Relaxed point defects in AuRb5Se2 (I4/mcm)

Each is one defect in a periodic cell, named by the atoms that it adds and removes. Nearby atoms may have rearranged, and its site needn't be the most stable one. Unless it was free, the lattice is the bulk crystal's, which may come from another functional.

One Rb vacancy (Au6Rb29Se12, charge -1), relaxed in r2SCAN+rVV10:
47
Lattice="0 13.2212 0 -13.2212 0 0 -6.6106 6.6106 9.6081" pbc="T T T"
Se -2.193 4.413 0.037
Se -11.029 8.799 0.037
Rb -12.06 2.926 0.059
Rb -9.542 5.456 0.057
Rb -3.683 7.767 0.059
Rb -1.154 10.283 0.058
Au -6.612 6.612 1.606
Au -13.216 13.217 1.599
Rb -6.608 13.218 1.599
Rb -14.377 2.928 3.139
Rb -3.678 5.451 3.14
Rb -9.542 7.765 3.141
Rb -12.063 10.287 3.138
Rb -7.719 3.669 3.221
Se -11.03 4.413 3.158
Se -2.195 8.798 3.159
Rb -5.503 9.547 3.23
Rb -2.937 12.109 3.22
Rb -10.282 14.325 3.228
Se -8.646 11.182 3.255
Se -4.574 15.254 3.257
Rb -13.22 6.607 4.066
Au -6.606 6.602 4.777
Au -13.224 13.22 4.772
Rb -6.611 13.217 5.058
Se -15.251 4.577 6.212
Se -11.188 8.639 6.213
Rb -9.506 5.417 6.357
Rb -16.934 7.795 6.359
Rb -14.41 10.321 6.357
Rb -10.324 12.027 6.449
Rb -16.117 14.408 6.449
Rb -12.033 16.115 6.357
Rb -7.8 9.503 6.451
Rb -5.419 16.932 6.45
Se -4.577 11.187 6.594
Se -8.642 15.25 6.595
Rb -13.219 6.607 7.749
Au -6.616 6.611 8.038
Au -13.217 13.212 8.03
Rb -6.608 13.219 8.746
Se -15.256 8.643 9.55
Rb -9.552 7.715 9.582
Rb -12.113 10.28 9.585
Rb -14.332 16.154 9.584
Se -11.185 17.791 9.55
Rb -16.892 18.717 9.582

One Au vacancy (Au5Rb30Se12, charge +1), relaxed in r2SCAN+rVV10:
47
Lattice="0 13.2212 0 -13.2212 0 0 -6.6106 6.6106 9.6081" pbc="T T T"
Se -8.71 2.042 0.01
Se -2.039 4.51 0.002
Se -11.18 8.716 0.018
Se -4.506 11.185 0.008
Rb -5.412 3.656 0.053
Rb -9.564 5.413 0.052
Rb -3.66 7.808 0.052
Rb -7.807 9.562 0.051
Rb -13.224 6.607 1.597
Au -6.613 6.615 1.603
Rb -6.603 13.227 1.598
Rb -7.804 3.661 3.14
Rb -3.651 5.416 3.14
Rb -9.561 7.811 3.141
Rb -5.409 9.572 3.141
Se -11.182 4.508 3.183
Se -15.26 8.714 3.182
Se -8.713 11.185 3.176
Se -4.507 15.264 3.188
Rb -14.364 2.865 3.347
Rb -12.076 10.358 3.334
Rb -2.857 12.081 3.334
Rb -10.353 14.367 3.346
Au -6.601 6.619 4.585
Rb -13.219 6.613 4.796
Rb -6.612 13.219 4.796
Au -13.226 13.229 5.241
Rb -9.54 5.434 6.254
Rb -16.897 7.793 6.273
Rb -7.789 9.55 6.263
Rb -5.426 16.905 6.263
Se -15.285 4.546 6.402
Se -11.154 8.679 6.398
Se -4.542 11.156 6.4
Se -8.676 15.289 6.4
Rb -14.402 10.288 6.527
Rb -10.29 12.044 6.535
Rb -16.154 14.404 6.537
Rb -12.04 16.153 6.547
Au -6.615 6.62 7.552
Rb -13.22 6.61 8.007
Rb -6.604 13.227 8.007
Au -13.225 13.213 8.212
Rb -7.754 16.968 9.449
Rb -9.471 7.757 9.451
Rb -18.686 9.473 9.461
Rb -16.968 18.689 9.46

One Se vacancy (Au6Rb30Se11, charge +2), relaxed in r2SCAN+rVV10:
47
Lattice="0 13.2212 0 -13.2212 0 0 -6.6106 6.6106 9.6081" pbc="T T T"
Rb -1.34 10.434 0.002
Rb -13.276 6.556 1.591
Au -6.653 6.632 1.595
Au -13.194 13.171 1.621
Rb -6.589 13.236 1.588
Se -8.758 11.071 3.015
Rb -14.384 2.88 3.146
Se -11.146 4.62 3.133
Rb -3.731 5.447 3.148
Se -15.21 8.682 3.138
Rb -7.779 3.72 3.178
Rb -5.417 9.504 3.204
Rb -2.895 12.045 3.18
Rb -10.318 14.414 3.206
Se -4.55 15.279 3.187
Rb -9.431 7.733 3.466
Rb -12.092 10.388 3.469
Rb -13.276 6.548 4.843
Au -6.567 6.642 4.803
Rb -6.684 13.15 4.757
Au -13.186 13.259 4.79
Rb -16.041 14.346 6.132
Rb -5.48 17.001 6.134
Rb -9.503 5.437 6.423
Rb -16.927 7.81 6.381
Se -11.159 8.667 6.421
Rb -7.773 9.494 6.447
Rb -14.389 10.331 6.425
Rb -12.021 16.114 6.383
Se -4.535 11.23 6.459
Rb -10.342 12.059 6.451
Se -8.595 15.293 6.468
Se -15.363 17.685 6.558
Rb -13.212 6.62 8.01
Au -6.595 6.571 7.977
Au -13.258 13.235 8.003
Rb -6.633 13.187 8.017
Rb -9.503 7.775 9.602
Se -15.277 8.661 9.602
Rb -18.677 9.456 9.596
Rb -12.049 10.316 9.603
Se -8.677 11.151 9.59
Rb -16.012 11.872 9.606
Rb -10.362 14.375 9.598
Rb -14.206 16.173 9.593
Se -11.168 17.771 9.601
Rb -16.885 18.847 9.593

One Se vacancy (Au6Rb30Se11, charge +1, atomic moments summing to 0.3 μB), relaxed in r2SCAN+rVV10:
47
Lattice="0 13.2212 0 -13.2212 0 0 -6.6106 6.6106 9.6081" pbc="T T T"
Rb -1.276 10.394 0
Rb -13.199 6.628 1.588
Au -6.632 6.62 1.591
Au -13.206 13.193 1.623
Rb -6.596 13.23 1.591
Se -8.714 11.114 3.107
Rb -14.384 2.899 3.164
Rb -7.784 3.715 3.181
Se -11.157 4.571 3.181
Rb -3.713 5.447 3.162
Se -15.256 8.67 3.182
Rb -5.432 9.502 3.204
Rb -2.9 12.039 3.184
Rb -10.32 14.399 3.206
Se -4.547 15.281 3.183
Rb -9.461 7.748 3.377
Rb -12.075 10.357 3.38
Rb -13.256 6.57 4.824
Au -6.585 6.621 4.802
Au -13.208 13.24 4.786
Rb -6.654 13.176 4.774
Rb -16.071 14.36 6.224
Rb -5.464 16.971 6.221
Rb -9.509 5.431 6.418
Rb -16.93 7.794 6.38
Se -11.157 8.669 6.423
Rb -7.771 9.507 6.432
Rb -14.394 10.328 6.42
Se -4.547 11.184 6.414
Rb -10.331 12.061 6.437
Se -8.643 15.283 6.416
Rb -12.038 16.11 6.383
Se -15.323 4.505 6.47
Rb -13.218 6.61 8.007
Au -6.607 6.594 7.975
Au -13.235 13.224 8.011
Rb -6.58 13.246 8.009
Rb -9.5 7.78 9.603
Se -15.286 8.656 9.602
Rb -18.671 9.478 9.599
Rb -12.042 10.318 9.603
Se -8.652 11.175 9.598
Rb -16.056 11.935 9.607
Rb -10.337 14.384 9.601
Rb -14.307 16.14 9.594
Se -11.172 17.763 9.602
Rb -16.921 18.748 9.594

One interstitial Rb atom (Au6Rb31Se12, charge +1), relaxed in r2SCAN+rVV10:
49
Lattice="0 13.2212 0 -13.2212 0 0 -6.6106 6.6106 9.6081" pbc="T T T"
Rb -1.201 10.224 0.042
Se -11.145 8.681 0.083
Rb -10.323 11.988 0.113
Rb -12.08 2.806 0.267
Rb -5.003 3.743 0.334
Rb -9.892 5.573 0.319
Se -8.881 1.829 0.433
Au -6.72 6.519 0.76
Rb -13.261 6.566 1.627
Rb -6.604 13.146 1.687
Au -13.266 13.117 1.75
Se -2.3 8.471 2.882
Rb -3.164 12.102 2.921
Rb -5.575 9.168 3.079
Rb -11.703 10.268 3.07
Rb -14.458 3.019 3.231
Se -4.521 15.273 3.24
Rb -7.713 3.814 3.293
Rb -9.239 7.654 3.334
Se -8.518 11.048 3.336
Se -11.17 4.625 3.362
Rb -3.964 5.513 3.448
Rb -10.261 14.425 3.432
Au -13.195 13.388 4.611
Rb -13.319 6.701 4.829
Rb -6.481 13.163 4.875
Rb -14.412 10.471 5.039
Au -6.605 6.606 5.495
Rb -16.106 14.443 6.348
Rb -12.055 16.301 6.333
Se -15.357 4.623 6.43
Rb -10.235 12.072 6.37
Se -8.591 15.277 6.424
Rb -9.532 5.4 6.512
Se -11.489 8.912 6.524
Rb -7.69 9.569 6.51
Se -17.471 11.172 6.517
Rb -5.443 16.879 6.578
Rb -16.934 7.808 6.694
Au -13.12 13.438 7.481
Rb -6.498 13.225 8.029
Rb -13.346 6.659 8.091
Rb -14.307 10.578 8.109
Au -6.621 6.567 8.405
Rb -10.32 14.378 9.391
Rb -9.527 7.728 9.513
Se -8.492 11.08 9.533
Rb -14.402 16.163 9.47
Se -11.198 17.782 9.516

One interstitial Au atom (Au7Rb30Se12, charge +1), relaxed in r2SCAN+rVV10:
49
Lattice="0 13.2212 0 -13.2212 0 0 -6.6106 6.6106 9.6081" pbc="T T T"
Rb -2.969 1.207 0.012
Se -8.638 2.079 0.007
Rb -3.628 7.802 0.005
Se -11.119 8.683 0.012
Rb -7.742 9.568 0
Rb -1.159 10.234 0.024
Se -4.514 11.161 0.005
Rb -10.178 12.033 0.006
Au -6.577 6.63 1.408
Rb -13.194 6.619 1.606
Rb -6.57 13.237 1.604
Au -13.188 13.227 2.624
Rb -7.759 3.66 3.152
Se -11.122 4.559 3.198
Rb -3.615 5.442 3.164
Rb -9.536 7.8 3.155
Se -15.255 8.686 3.212
Rb -5.396 9.58 3.17
Se -8.642 11.165 3.197
Rb -10.198 14.423 3.23
Se -4.514 15.301 3.217
Rb -14.378 2.998 3.253
Rb -11.997 10.241 3.267
Rb -2.961 12.044 3.272
Au -6.578 6.618 4.21
Rb -13.182 6.622 4.809
Rb -6.584 13.229 4.806
Au -13.198 13.231 5.344
Se -15.25 4.55 6.408
Rb -9.57 5.435 6.36
Rb -16.803 7.813 6.379
Se -11.124 8.691 6.415
Rb -7.775 9.621 6.365
Se -4.512 11.175 6.417
Rb -10.235 12.062 6.45
Se -8.649 15.3 6.405
Rb -12.009 16.187 6.445
Rb -5.393 16.858 6.36
Rb -14.369 10.274 6.456
Rb -16.149 14.417 6.456
Au -6.577 6.631 6.919
Rb -13.19 6.617 8.011
Rb -6.578 13.245 8.01
Au -13.181 13.227 8.156
Au -19.791 6.63 9.573
Rb -18.6 9.639 9.605
Rb -12.007 10.29 9.606
Se -8.648 11.179 9.606
Rb -16.127 12.062 9.604

One interstitial Au atom (Au7Rb30Se12, charge -1), loosely relaxed in r2SCAN+rVV10:
49
Lattice="0 13.2212 0 -13.2212 0 0 -6.6106 6.6106 9.6081" pbc="T T T"
Rb -10.132 5.538 0.035
Se -11.221 8.756 0.005
Rb -1.133 10.465 0.048
Rb -12.174 2.628 0.143
Rb -10.524 12.069 0.067
Se -8.93 1.875 0.237
Rb -4.753 3.425 0.16
Au -6.65 6.531 1.105
Rb -13.249 6.663 1.608
Rb -6.607 13.212 1.612
Au -13.232 13.163 2.267
Rb -7.771 3.765 2.998
Rb -5.505 9.382 3.002
Rb -9.357 7.735 3.078
Se -2.128 8.643 3.092
Se -11.209 4.563 3.238
Rb -3.777 5.515 3.154
Rb -11.935 10.246 3.228
Se -8.649 11.14 3.197
Rb -3.039 12.045 3.226
Se -4.49 15.256 3.285
Rb -14.392 2.937 3.383
Rb -10.337 14.409 3.432
Au -6.576 6.568 4.725
Rb -13.225 6.639 4.808
Rb -6.68 13.259 4.787
Au -13.224 13.267 5.122
Rb -14.418 10.337 5.925
Rb -9.512 5.429 6.273
Se -11.024 8.613 6.302
Rb -7.709 9.544 6.305
Se -4.593 11.186 6.33
Rb -5.428 16.899 6.343
Se -15.329 4.683 6.44
Se -8.667 15.33 6.429
Rb -16.925 7.869 6.456
Rb -10.379 11.989 6.526
Rb -16.094 14.385 6.511
Rb -12.068 16.244 6.507
Au -6.594 6.575 7.624
Au -13.26 13.124 7.933
Rb -13.26 6.905 8.026
Rb -6.602 13.299 7.97
Au -14.179 10.715 9.04
Rb -10.334 14.482 9.475
Rb -14.43 16.223 9.501
Se -11.146 17.909 9.541
Rb -9.146 7.558 9.603
Se -8.403 11.128 9.569

One interstitial Se atom (Au6Rb30Se13, charge +2), loosely relaxed in r2SCAN+rVV10:
49
Lattice="0 13.2212 0 -13.2212 0 0 -6.6106 6.6106 9.6081" pbc="T T T"
Rb -1.731 1.56 0.002
Rb -9.562 5.544 0.006
Se -11.255 8.817 0.011
Rb -8.022 9.547 0.044
Rb -1.186 10.606 0.028
Se -4.817 11.138 0.004
Au -6.609 6.702 1.468
Rb -13.223 6.673 1.615
Rb -7.231 13.144 1.637
Au -13.131 13.195 2.315
Se -4.449 14.854 2.496
Rb -7.816 3.718 3.039
Rb -3.683 5.463 3.042
Rb -9.52 7.725 3.111
Rb -14.36 2.958 3.231
Se -11.155 4.585 3.203
Se -15.277 8.701 3.226
Rb -5.48 9.566 3.237
Rb -12.089 10.252 3.225
Rb -2.835 11.974 3.364
Rb -10.325 14.452 3.385
Se -8.807 11.034 3.47
Au -6.594 6.591 4.409
Rb -6.508 13.235 4.749
Rb -13.146 6.638 4.868
Au -13.227 13.205 5.2
Se -15.446 4.43 6.09
Rb -16.929 7.841 6.204
Rb -9.438 5.351 6.272
Rb -7.764 9.575 6.372
Se -4.535 11.2 6.417
Se -8.668 15.306 6.354
Rb -12.106 16.183 6.363
Rb -5.495 16.87 6.384
Rb -10.288 12.092 6.525
Rb -16.122 14.354 6.547
Rb -14.419 10.324 6.571
Se -11.076 8.213 7.111
Au -6.527 6.598 7.293
Rb -13.851 6.446 7.999
Rb -6.603 13.312 7.994
Au -13.196 13.312 8.145
Se -11.134 6.975 9.598
Se -15.402 8.804 9.586
Rb -18.551 9.612 9.582
Rb -12.064 10.359 9.597
Se -8.71 11.371 9.582
Rb -10.219 14.47 9.591
Rb -17.317 18.837 9.601

One interstitial Se atom (Au6Rb30Se13, charge -2), relaxed in r2SCAN+rVV10:
49
Lattice="0 13.2212 0 -13.2212 0 0 -6.6106 6.6106 9.6081" pbc="T T T"
Rb -7.77 9.801 0.008
Rb -12.268 2.724 0.071
Se -9.313 1.527 0.386
Rb -4.666 4.242 1.191
Rb -13.145 6.579 1.577
Au -13.386 13.168 1.586
Rb -6.628 13.347 1.553
Au -6.549 6.797 1.805
Rb -7.845 3.64 2.715
Rb -9.479 7.677 2.948
Rb -3.024 12.165 3.033
Se -15.268 8.654 3.063
Rb -11.935 10.287 3.1
Se -8.617 11.075 3.138
Rb -14.414 2.91 3.202
Se -11.197 4.4 3.168
Rb -5.403 9.597 3.15
Rb -10.353 14.24 3.477
Se -4.503 15.229 3.516
Rb -3.562 5.745 3.811
Au -13.292 13.31 4.554
Au -6.57 6.595 4.736
Rb -13.18 6.47 4.795
Rb -6.772 13.192 4.781
Rb -14.456 10.539 5.778
Se -10.918 8.441 5.9
Rb -9.533 5.322 6.186
Rb -7.773 9.575 6.2
Se -4.556 11.141 6.26
Rb -5.492 16.831 6.399
Se -15.305 4.663 6.547
Se -8.718 15.247 6.488
Rb -15.965 14.377 6.597
Rb -12.149 16.088 6.557
Rb -16.904 7.902 6.734
Rb -10.795 11.754 6.781
Au -6.725 6.584 7.694
Rb -6.522 13.222 7.932
Rb -13.318 7.252 7.975
Au -13.263 13.342 8.576
Se -13.335 10.418 8.69
Rb -9.667 7.883 9.198
Se -8.447 11.131 9.476
Rb -16.198 11.702 9.452
Rb -7.843 16.99 9.536
Se -11.172 17.973 9.503
Rb -10.295 14.498 9.56
Se -17.751 15.201 9.574
Rb -17.219 18.485 9.559

Rb in place of one Au atom (Au5Rb31Se12, charge +2), relaxed in r2SCAN+rVV10:
48
Lattice="0 13.2212 0 -13.2212 0 0 -6.6106 6.6106 9.6081" pbc="T T T"
Se -8.733 2.038 0.025
Rb -5.476 3.725 0.021
Se -2.043 4.477 0.018
Rb -9.484 5.472 0.019
Rb -3.729 7.738 0.029
Se -11.172 8.721 0.029
Rb -7.742 9.481 0.024
Se -4.49 11.168 0.022
Rb -13.224 6.595 1.597
Au -6.613 6.61 1.606
Rb -6.606 13.217 1.597
Rb -13.202 13.285 1.595
Rb -7.742 3.725 3.168
Se -11.178 4.474 3.168
Rb -3.73 5.471 3.174
Rb -9.494 7.739 3.172
Se -15.27 8.715 3.17
Rb -5.475 9.489 3.178
Se -8.732 11.17 3.165
Se -4.49 15.261 3.173
Rb -14.447 3.079 3.399
Rb -12.002 10.138 3.379
Rb -3.07 11.988 3.376
Rb -10.13 14.434 3.403
Rb -13.216 6.602 4.794
Au -6.602 6.604 4.836
Rb -6.608 13.21 4.793
Au -13.229 13.216 5.013
Rb -9.551 5.415 6.322
Rb -16.893 7.791 6.349
Rb -7.8 9.545 6.335
Rb -5.421 16.888 6.337
Se -15.28 4.545 6.405
Se -11.162 8.665 6.396
Rb -14.409 10.274 6.45
Se -4.547 11.155 6.394
Se -8.665 15.275 6.405
Rb -10.282 12.027 6.467
Rb -16.16 14.403 6.463
Rb -12.031 16.152 6.48
Au -6.62 6.608 7.784
Rb -13.222 6.605 8.009
Au -13.217 13.205 7.96
Rb -6.602 13.216 8.009
Rb -9.697 7.822 9.405
Rb -18.602 9.695 9.404
Rb -7.827 16.749 9.414
Rb -16.751 18.597 9.417

Rb in place of one Au atom (Au5Rb31Se12, charge +1, atomic moments summing to 0.6 μB), relaxed in r2SCAN+rVV10:
48
Lattice="0 13.2212 0 -13.2212 0 0 -6.6106 6.6106 9.6081" pbc="T T T"
Se -8.7 2.049 0.006
Rb -5.472 3.746 0.024
Se -2.051 4.505 0.006
Rb -9.463 5.472 0.027
Rb -3.731 7.744 0.022
Se -11.157 8.681 0.016
Rb -7.743 9.474 0.025
Se -4.525 11.156 0.014
Rb -13.227 6.598 1.597
Au -6.615 6.61 1.612
Rb -6.608 13.22 1.597
Rb -13.21 13.32 1.594
Rb -7.749 3.726 3.174
Se -11.169 4.503 3.173
Rb -3.75 5.467 3.172
Rb -9.492 7.742 3.173
Se -15.284 8.68 3.192
Rb -5.474 9.471 3.172
Se -8.696 11.156 3.178
Se -4.518 15.27 3.185
Rb -14.455 3.069 3.384
Rb -12.003 10.158 3.361
Rb -3.051 11.983 3.367
Rb -10.136 14.438 3.374
Rb -13.212 6.6 4.797
Au -6.613 6.596 4.777
Rb -6.61 13.212 4.797
Au -13.24 13.199 5.076
Rb -9.525 5.419 6.339
Rb -16.9 7.788 6.336
Rb -7.795 9.531 6.332
Rb -5.427 16.906 6.345
Se -15.277 4.544 6.403
Se -11.163 8.661 6.398
Se -4.551 11.161 6.394
Se -8.665 15.274 6.404
Rb -14.405 10.282 6.464
Rb -10.301 12.03 6.459
Rb -16.148 14.396 6.466
Rb -12.036 16.126 6.464
Au -6.6 6.623 7.717
Rb -13.222 6.6 8.005
Au -13.208 13.217 8.015
Rb -6.607 13.219 8.006
Rb -9.687 7.827 9.422
Rb -18.594 9.678 9.407
Rb -7.834 16.756 9.447
Rb -16.772 18.591 9.431

Rb in place of one Se atom (Au6Rb31Se11, charge +1), loosely relaxed in r2SCAN+rVV10:
48
Lattice="0 13.2212 0 -13.2212 0 0 -6.6106 6.6106 9.6081" pbc="T T T"
Se -8.517 2.279 0.004
Rb -10.136 12.791 0.005
Rb -2.895 1.167 0.091
Rb -12.054 2.928 0.071
Rb -1.353 10.318 0.114
Au -6.647 6.635 1.244
Rb -13.297 6.5 1.627
Rb -6.573 13.283 1.577
Au -13.182 13.134 1.804
Se -8.825 11.08 2.828
Rb -3.696 5.383 3.004
Rb -7.862 3.69 3.089
Rb -5.463 9.557 3.098
Rb -14.404 2.829 3.229
Se -15.32 8.616 3.202
Se -4.581 15.269 3.21
Se -11.227 4.5 3.259
Rb -2.892 12.019 3.255
Rb -9.576 7.699 3.39
Rb -10.372 14.358 3.375
Rb -12.178 10.365 3.598
Au -6.612 6.61 4.114
Rb -6.757 13.106 4.73
Rb -13.351 6.505 4.865
Au -13.245 13.238 5.021
Rb -5.645 17.154 6.055
Rb -17.18 7.691 6.186
Rb -16.191 14.346 6.178
Se -4.64 11.084 6.323
Rb -9.343 5.456 6.449
Se -11.148 8.613 6.422
Se -8.684 15.24 6.408
Rb -12.002 16.162 6.368
Rb -7.709 9.234 6.466
Rb -14.514 10.267 6.457
Rb -10.28 11.95 6.488
Se -15.448 17.724 6.694
Au -13.242 13.215 7.941
Rb -13.204 6.663 8.017
Rb -6.679 13.093 7.951
Au -6.582 6.511 8.483
Rb -12.001 10.324 9.549
Rb -16.135 11.996 9.537
Rb -10.286 14.356 9.532
Rb -13.943 16.226 9.5
Se -8.661 11.074 9.598
Rb -17.329 16.285 9.606
Se -11.089 17.86 9.594

Rb in place of one Se atom (Au6Rb31Se11, charge +3), loosely relaxed in r2SCAN+rVV10:
48
Lattice="0 13.2212 0 -13.2212 0 0 -6.6106 6.6106 9.6081" pbc="T T T"
Rb -9.455 5.286 0.003
Rb -1.261 10.414 0.004
Se -4.369 11.295 0.002
Rb -13.335 6.505 1.615
Au -6.718 6.649 1.59
Rb -6.59 13.242 1.571
Au -13.197 13.153 1.673
Se -8.865 10.938 2.689
Rb -14.437 2.832 3.075
Se -11.218 4.586 3.147
Rb -3.82 5.423 3.055
Rb -2.899 12.008 3.148
Rb -7.821 3.732 3.153
Se -15.252 8.623 3.154
Se -4.593 15.255 3.19
Rb -5.44 9.486 3.281
Rb -10.324 14.401 3.251
Rb -9.464 7.652 3.59
Rb -12.162 10.357 3.573
Rb -6.804 13.033 4.703
Au -6.576 6.636 4.815
Au -13.196 13.254 4.773
Rb -13.395 6.445 4.906
Rb -16.078 14.26 6.013
Rb -5.556 16.97 6.035
Rb -16.94 7.795 6.334
Rb -12.043 16.094 6.297
Se -11.207 8.641 6.426
Se -8.64 15.234 6.447
Rb -9.507 5.396 6.458
Rb -7.828 9.446 6.519
Rb -14.438 10.343 6.45
Se -4.609 11.195 6.459
Rb -10.426 12.033 6.536
Se -15.478 17.547 6.898
Au -6.6 6.552 7.931
Rb -13.211 6.619 8.039
Rb -6.697 13.148 8.003
Au -13.32 13.254 7.992
Rb -9.486 7.798 9.601
Se -15.191 8.797 9.606
Rb -18.698 9.471 9.6
Rb -12.062 10.329 9.597
Se -8.713 11.15 9.586
Rb -10.341 14.392 9.597
Rb -16.954 15.9 9.607
Rb -13.684 16.201 9.594
Rb -16.913 19.273 9.595

Rb in place of one Se atom (Au6Rb31Se11, charge +2, atomic moments summing to 0.5 μB), loosely relaxed in r2SCAN+rVV10:
48
Lattice="0 13.2212 0 -13.2212 0 0 -6.6106 6.6106 9.6081" pbc="T T T"
Se -8.582 2.184 0.001
Rb -9.492 5.318 0
Rb -10.265 9.345 0.002
Rb -1.218 10.388 0.004
Se -4.361 11.299 0.003
Rb -13.322 6.53 1.623
Au -6.702 6.646 1.58
Rb -6.583 13.248 1.576
Au -13.202 13.174 1.69
Se -8.817 10.988 2.783
Rb -14.438 2.854 3.108
Rb -3.809 5.425 3.084
Rb -7.832 3.729 3.159
Se -11.226 4.532 3.203
Se -15.313 8.613 3.219
Rb -2.907 11.992 3.155
Se -4.59 15.257 3.204
Rb -5.458 9.477 3.286
Rb -10.327 14.387 3.255
Rb -9.495 7.647 3.526
Rb -12.166 10.319 3.499
Rb -6.78 13.055 4.724
Au -6.599 6.611 4.822
Au -13.222 13.228 4.77
Rb -13.386 6.452 4.881
Rb -16.109 14.259 6.082
Rb -5.556 16.933 6.109
Rb -16.942 7.78 6.331
Rb -12.062 16.085 6.293
Se -11.204 8.643 6.407
Rb -14.449 10.337 6.445
Se -4.617 11.139 6.399
Se -8.703 15.224 6.379
Rb -9.517 5.38 6.451
Rb -7.83 9.464 6.489
Rb -10.419 12.035 6.507
Se -15.426 17.6 6.804
Au -6.604 6.575 7.915
Rb -13.201 6.629 8.032
Au -13.301 13.248 8.002
Rb -6.704 13.151 7.978
Rb -9.467 7.792 9.604
Rb -18.704 9.499 9.601
Rb -12.063 10.336 9.599
Se -8.729 11.14 9.598
Rb -10.306 14.392 9.599
Rb -13.679 16.22 9.59
Rb -16.909 19.264 9.593

Au in place of one Rb atom (Au7Rb29Se12, charge +2), loosely relaxed in r2SCAN+rVV10:
48
Lattice="0 13.2212 0 -13.2212 0 0 -6.6106 6.6106 9.6081" pbc="T T T"
Rb -9.74 5.503 0.055
Rb -3.496 7.726 0.107
Rb -5.36 3.612 0.179
Se -1.914 4.707 0.198
Se -11.299 8.534 0.187
Rb -7.848 9.604 0.186
Au -13.222 13.223 0.883
Au -13.237 6.597 1.601
Rb -6.612 13.225 1.593
Au -6.578 6.607 2.427
Se -11.323 4.698 2.958
Se -15.122 8.521 2.993
Rb -2.978 11.979 2.989
Rb -10.251 14.45 2.998
Rb -14.323 3.09 3.078
Rb -12.102 10.112 3.098
Rb -7.851 3.638 3.224
Se -8.72 11.165 3.209
Se -4.488 15.278 3.208
Rb -3.498 5.455 3.298
Rb -9.713 7.764 3.268
Rb -5.384 9.581 3.269
Au -13.225 13.213 3.669
Rb -13.218 6.609 4.782
Rb -6.613 13.224 4.809
Au -6.614 6.607 5.104
Se -4.45 11.164 6.309
Rb -10.446 12.148 6.287
Rb -15.978 14.291 6.25
Se -8.772 15.294 6.301
Rb -9.662 5.4 6.403
Rb -16.767 7.828 6.428
Rb -7.828 9.671 6.369
Rb -5.398 16.774 6.366
Se -11.151 8.766 6.484
Rb -14.287 10.455 6.501
Rb -12.149 15.976 6.533
Se -15.277 17.663 6.484
Au -6.597 6.601 7.793
Rb -13.226 6.614 7.987
Rb -6.613 13.231 8.018
Au -13.227 13.213 9.287
Rb -9.566 7.829 9.535
Rb -18.687 9.699 9.5
Rb -7.762 16.733 9.497
Rb -16.87 18.603 9.534
Se -15.284 8.729 9.577
Se -11.163 17.719 9.581

Au in place of one Rb atom (Au7Rb29Se12, charge -2), relaxed in r2SCAN+rVV10:
48
Lattice="0 13.2212 0 -13.2212 0 0 -6.6106 6.6106 9.6081" pbc="T T T"
Rb -2.806 1.333 0.003
Rb -5.458 3.734 -0.001
Rb -1.191 10.126 0.005
Se -4.559 11.085 0.008
Au -6.708 6.585 1.424
Au -13.247 13.115 1.422
Rb -13.174 6.423 1.608
Rb -6.462 13.197 1.602
Rb -10.405 14.652 2.768
Rb -14.262 3.033 2.895
Rb -2.902 12.014 3.038
Se -15.266 8.654 3.147
Rb -11.987 10.248 3.061
Se -8.677 11.222 3.115
Rb -5.484 9.393 3.248
Se -4.481 15.345 3.197
Rb -7.694 3.866 3.346
Rb -9.349 7.766 3.333
Rb -3.817 5.54 3.353
Se -11.054 4.707 3.511
Au -13.189 13.261 4.291
Rb -6.683 13.335 4.745
Rb -13.277 6.736 4.841
Au -6.578 6.63 5.324
Se -4.466 11.294 6.071
Rb -10.424 12.147 6.244
Rb -14.306 10.453 6.278
Rb -15.967 14.366 6.26
Rb -12.084 15.991 6.313
Se -15.28 4.59 6.443
Se -11.09 8.726 6.416
Se -8.657 15.264 6.455
Rb -5.38 16.837 6.532
Rb -9.542 5.403 6.596
Rb -7.657 9.626 6.705
Rb -17.03 8.026 6.794
Rb -13.084 6.545 7.983
Rb -6.566 13.042 7.982
Au -13.309 13.195 8.149
Au -6.643 6.466 8.182
Se -15.011 8.657 9.575
Au -19.087 8.843 9.587
Se -8.927 11.387 9.595
Rb -16.654 11.557 9.582
Rb -10.404 14.402 9.606
Se -17.765 15.165 9.601
Rb -14.462 16.102 9.592
Rb -16.906 18.724 9.591

Au in place of one Rb atom (Au7Rb29Se12, charge +1, atomic moments summing to 0.6 μB), relaxed in r2SCAN+rVV10:
48
Lattice="0 13.2212 0 -13.2212 0 0 -6.6106 6.6106 9.6081" pbc="T T T"
Se -8.684 2.076 0.02
Se -4.535 11.141 0.02
Rb -2.867 1.257 0.089
Rb -5.36 3.735 0.108
Rb -7.859 9.483 0.108
Rb -10.348 11.964 0.084
Se -1.784 4.826 0.459
Se -11.434 8.392 0.464
Au -13.21 13.217 1.545
Au -13.223 6.609 1.597
Au -6.613 6.614 1.647
Rb -6.604 13.222 1.598
Se -11.442 4.82 2.734
Se -15.009 8.392 2.733
Rb -7.863 3.742 3.111
Rb -5.352 9.482 3.107
Rb -2.867 11.969 3.086
Rb -10.341 14.47 3.086
Se -8.687 11.146 3.173
Se -4.53 15.297 3.178
Rb -14.363 2.991 3.281
Rb -3.622 5.469 3.289
Rb -9.6 7.745 3.299
Rb -12.082 10.229 3.282
Au -13.222 13.228 4.448
Au -6.602 6.609 4.561
Rb -13.226 6.607 4.816
Rb -6.609 13.218 4.782
Rb -7.719 9.443 6.247
Rb -10.429 12.129 6.242
Rb -16.014 14.312 6.247
Rb -5.499 16.999 6.249
Se -4.489 11.107 6.256
Se -8.725 15.333 6.257
Rb -16.998 7.721 6.545
Se -11.108 8.727 6.55
Rb -12.128 16.013 6.548
Se -15.333 17.712 6.545
Rb -9.444 5.501 6.565
Rb -14.31 10.428 6.568
Rb -13.222 6.606 8.02
Rb -6.605 13.219 7.987
Au -6.615 6.608 8.238
Au -13.219 13.218 8.353
Rb -18.691 9.597 9.505
Rb -16.211 12.079 9.526
Rb -10.227 14.36 9.516
Rb -7.746 16.84 9.51
